Relaxed crystal structures

LiGdZn2N16H32Cl8 (P2/m), relaxed in r2SCAN+rVV10:
{"group": "P2/m", "cell": {"a": 9.027, "b": 7.962, "c": 8.381, "beta": 106.37}, "sites": [["Gd", "1a", 0, 0, 0], ["Li", "1c", 0, 0, 0.5], ["Zn", "1e", 0.5, 0.5, 0], ["Zn", "1h", 0.5, 0.5, 0.5], ["N", "4o", 0.0457, 0.2184, 0.2159], ["H", "4o", 0.0405, 0.338, 0.17], ["H", "4o", 0.1524, 0.2014, 0.2983], ["Cl", "2m", 0.298, 0, 0.0208], ["N", "4o", 0.0608, 0.1967, 0.6858], ["H", "4o", 0.0713, 0.3074, 0.6286], ["H", "4o", 0.1661, 0.1717, 0.7658], ["Cl", "2m", 0.2967, 0, 0.5027], ["N", "4o", 0.55, 0.6873, 0.1968], ["H", "4o", 0.554, 0.8054, 0.1507], ["H", "4o", 0.6578, 0.6596, 0.2715], ["Cl", "2n", 0.7836, 0.5, 0.0104], ["N", "4o", 0.5485, 0.6889, 0.694], ["H", "4o", 0.5473, 0.8061, 0.643], ["H", "4o", 0.6571, 0.6657, 0.7684], ["Cl", "2n", 0.7818, 0.5, 0.5104]]}

GdMgZn2N16H32Cl8 (P2/m), relaxed in r2SCAN+rVV10:
{"group": "P2/m", "cell": {"a": 9.072, "b": 8.049, "c": 8.358, "beta": 105.83}, "sites": [["Gd", "1a", 0, 0, 0], ["Mg", "1c", 0, 0, 0.5], ["Zn", "1e", 0.5, 0.5, 0], ["Zn", "1h", 0.5, 0.5, 0.5], ["N", "4o", 0.0357, 0.2315, 0.21], ["H", "4o", 0.0154, 0.3488, 0.1626], ["H", "4o", 0.1431, 0.2302, 0.2893], ["Cl", "2m", 0.3047, 0, 0.0185], ["N", "4o", 0.0657, 0.1994, 0.6864], ["H", "4o", 0.0868, 0.3078, 0.6319], ["H", "4o", 0.1674, 0.1633, 0.7655], ["Cl", "2m", 0.2789, 0, 0.4981], ["N", "4o", 0.5464, 0.6879, 0.1948], ["H", "4o", 0.5466, 0.8039, 0.1453], ["H", "4o", 0.6539, 0.6634, 0.2684], ["Cl", "2n", 0.778, 0.5, 0.0095], ["N", "4o", 0.5519, 0.6871, 0.6954], ["H", "4o", 0.5557, 0.8035, 0.6476], ["H", "4o", 0.6587, 0.6605, 0.7698], ["Cl", "2n", 0.7772, 0.5, 0.5052]]}

GdZn2RuN16H32Cl8 (P2/m), relaxed in r2SCAN+rVV10:
{"group": "P2/m", "cell": {"a": 9.172, "b": 7.945, "c": 8.28, "beta": 106.47}, "sites": [["Gd", "1a", 0, 0, 0], ["Ru", "1c", 0, 0, 0.5], ["Zn", "1e", 0.5, 0.5, 0], ["Zn", "1h", 0.5, 0.5, 0.5], ["N", "4o", 0.0438, 0.2212, 0.2201], ["H", "4o", 0.0358, 0.342, 0.1755], ["H", "4o", 0.1485, 0.2065, 0.3053], ["Cl", "2m", 0.294, 0, 0.0128], ["N", "4o", 0.0617, 0.1975, 0.6785], ["H", "4o", 0.0723, 0.3104, 0.6227], ["H", "4o", 0.1652, 0.175, 0.7622], ["Cl", "2m", 0.309, 0, 0.5096], ["N", "4o", 0.5465, 0.689, 0.1958], ["H", "4o", 0.5494, 0.8075, 0.149], ["H", "4o", 0.6527, 0.6631, 0.2723], ["Cl", "2n", 0.7828, 0.5, 0.0154], ["N", "4o", 0.5509, 0.6895, 0.6944], ["H", "4o", 0.55, 0.8068, 0.6422], ["H", "4o", 0.6578, 0.6664, 0.7705], ["Cl", "2n", 0.7792, 0.5, 0.5071]]}

GdZn2CoN16H32Cl8 (P2/m), relaxed in r2SCAN+rVV10:
{"group": "P2/m", "cell": {"a": 9.033, "b": 7.98, "c": 8.332, "beta": 106.26}, "sites": [["Gd", "1a", 0, 0, 0], ["Co", "1c", 0, 0, 0.5], ["Zn", "1e", 0.5, 0.5, 0], ["Zn", "1h", 0.5, 0.5, 0.5], ["N", "4o", 0.0451, 0.2199, 0.2179], ["H", "4o", 0.0377, 0.3397, 0.1727], ["H", "4o", 0.1514, 0.2047, 0.3013], ["Cl", "2m", 0.299, 0, 0.0174], ["N", "4o", 0.0613, 0.1963, 0.6817], ["H", "4o", 0.0733, 0.3077, 0.626], ["H", "4o", 0.1661, 0.1707, 0.7629], ["Cl", "2m", 0.2951, 0, 0.5064], ["N", "4o", 0.5486, 0.6878, 0.1961], ["H", "4o", 0.5519, 0.8054, 0.1491], ["H", "4o", 0.6563, 0.6609, 0.2712], ["Cl", "2n", 0.7838, 0.5, 0.012], ["N", "4o", 0.5501, 0.6888, 0.6943], ["H", "4o", 0.5497, 0.8058, 0.6434], ["H", "4o", 0.6584, 0.6651, 0.7693], ["Cl", "2n", 0.7812, 0.5, 0.5086]]}

GdMgZn2N16H32Cl8 (C2/m), relaxed in r2SCAN+rVV10:
{"group": "I2/m", "cell": {"a": 9.096, "b": 7.994, "c": 16.892, "beta": 106.73}, "sites": [["Gd", "2a", 0, 0, 0], ["Mg", "2c", 0, 0, 0.5], ["Zn", "4i", 0.0145, 0, 0.2531], ["N", "8j", 0.031, 0.2258, 0.1091], ["H", "8j", 0.0033, 0.3417, 0.0838], ["H", "8j", 0.1399, 0.2323, 0.1477], ["N", "8j", 0.9356, 0.193, 0.1629], ["H", "8j", 0.9142, 0.3019, 0.19], ["H", "8j", 0.8329, 0.1518, 0.1255], ["N", "8j", 0.0571, 0.1888, 0.3498], ["H", "8j", 0.0593, 0.3052, 0.3252], ["H", "8j", 0.1635, 0.1662, 0.3893], ["N", "8j", 0.9544, 0.1892, 0.4012], ["H", "8j", 0.9516, 0.307, 0.4243], ["H", "8j", 0.8482, 0.1649, 0.3619], ["Cl", "4i", 0.3026, 0, 0.0063], ["Cl", "4i", 0.277, 0, 0.2473], ["Cl", "4i", 0.7088, 0, 0.244], ["Cl", "4i", 0.2792, 0, 0.5079]]}

GdZn3N16H32SeCl7 (Pm), relaxed in r2SCAN+rVV10:
{"group": "Pm", "cell": {"a": 9.153, "b": 8.154, "c": 8.23, "beta": 105.28}, "sites": [["Gd", "1a", 0.072, 0, 0.0789], ["Zn", "1a", -0.0096, 0, 0.5053], ["Zn", "1b", 0.486, 0.5, -0.0082], ["Zn", "1b", 0.51, 0.5, 0.4994], ["Se", "1a", 0.3387, 0, -0.0011], ["Cl", "1a", 0.7523, 0, 0.9906], ["Cl", "1a", 0.2427, 0, 0.4316], ["Cl", "1a", 0.7184, 0, 0.5158], ["Cl", "1b", 0.7713, 0.5, -0.0008], ["Cl", "1b", 0.2125, 0.5, 0.9897], ["Cl", "1b", 0.7866, 0.5, 0.5124], ["Cl", "1b", 0.2223, 0.5, 0.4961], ["N", "2c", 0.0127, 0.2522, 0.2185], ["N", "2c", 0.9819, 0.1911, 0.8223], ["H", "2c", -0.0438, 0.3444, 0.1427], ["H", "2c", 0.9861, 0.3088, 0.8659], ["H", "2c", 0.1044, 0.3047, 0.3006], ["H", "2c", 0.8719, 0.1647, 0.7627], ["N", "2c", 0.0654, 0.1836, 0.6957], ["N", "2c", 0.9162, 0.1939, 0.3205], ["H", "2c", 0.0693, 0.2974, 0.645], ["H", "2c", 0.8832, 0.2906, 0.3824], ["H", "2c", 0.1737, 0.1511, 0.7609], ["H", "2c", 0.8217, 0.1482, 0.237], ["N", "2c", 0.5418, 0.6833, 0.1864], ["N", "2c", 0.4517, 0.6855, 0.7994], ["H", "2c", 0.5319, 0.7976, 0.131], ["H", "2c", 0.4462, 0.7998, 0.8514], ["H", "2c", 0.6503, 0.664, 0.2551], ["H", "2c", 0.3468, 0.6609, 0.7226], ["N", "2c", 0.5531, 0.686, 0.6915], ["N", "2c", 0.45, 0.6825, 0.3043], ["H", "2c", 0.5589, 0.8008, 0.6438], ["H", "2c", 0.4458, 0.7989, 0.349], ["H", "2c", 0.6581, 0.6606, 0.768], ["H", "2c", 0.3428, 0.6562, 0.2337]]}

CdZn2MnN16H32Cl8 (P2/m), relaxed in r2SCAN+rVV10:
{"group": "P2/m", "cell": {"a": 8.96, "b": 7.93, "c": 8.404, "beta": 106.83}, "sites": [["Mn", "1a", 0, 0, 0], ["Zn", "1c", 0, 0, 0.5], ["Cd", "1e", 0.5, 0.5, 0], ["Zn", "1h", 0.5, 0.5, 0.5], ["N", "4o", 0.0466, 0.1965, 0.2026], ["H", "4o", 0.0432, 0.3149, 0.1533], ["H", "4o", 0.156, 0.1764, 0.28], ["Cl", "2m", 0.2894, 0, 0.0151], ["N", "4o", 0.055, 0.1904, 0.6921], ["H", "4o", 0.0611, 0.3071, 0.6424], ["H", "4o", 0.1628, 0.1621, 0.7692], ["Cl", "2m", 0.2868, 0, 0.51], ["N", "4o", 0.546, 0.7064, 0.2094], ["H", "4o", 0.5381, 0.8245, 0.1594], ["H", "4o", 0.6551, 0.6897, 0.2884], ["Cl", "2n", 0.7998, 0.5, 0.0113], ["N", "4o", 0.5586, 0.6917, 0.6898], ["H", "4o", 0.5706, 0.8061, 0.6385], ["H", "4o", 0.6645, 0.6595, 0.7692], ["Cl", "2n", 0.7868, 0.5, 0.5094]]}

CaZn2MnN16H32Cl8 (P2/m), relaxed in r2SCAN+rVV10:
{"group": "P2/m", "cell": {"a": 9.023, "b": 7.954, "c": 8.483, "beta": 106.64}, "sites": [["Mn", "1a", 0, 0, 0], ["Zn", "1c", 0, 0, 0.5], ["Ca", "1e", 0.5, 0.5, 0], ["Zn", "1h", 0.5, 0.5, 0.5], ["N", "4o", 0.0439, 0.1963, 0.2022], ["H", "4o", 0.0393, 0.3142, 0.1532], ["H", "4o", 0.1527, 0.1771, 0.278], ["Cl", "2m", 0.2858, 0, 0.0138], ["N", "4o", 0.0562, 0.1896, 0.692], ["H", "4o", 0.063, 0.3059, 0.6432], ["H", "4o", 0.1632, 0.1606, 0.7676], ["Cl", "2m", 0.2822, 0, 0.5051], ["N", "4o", 0.5409, 0.7165, 0.216], ["H", "4o", 0.5254, 0.8344, 0.1665], ["H", "4o", 0.6487, 0.7105, 0.2968], ["Cl", "2n", 0.801, 0.5, 0.0091], ["N", "4o", 0.5636, 0.6925, 0.6852], ["H", "4o", 0.581, 0.8035, 0.6321], ["H", "4o", 0.6673, 0.6574, 0.7643], ["Cl", "2n", 0.7846, 0.5, 0.505]]}
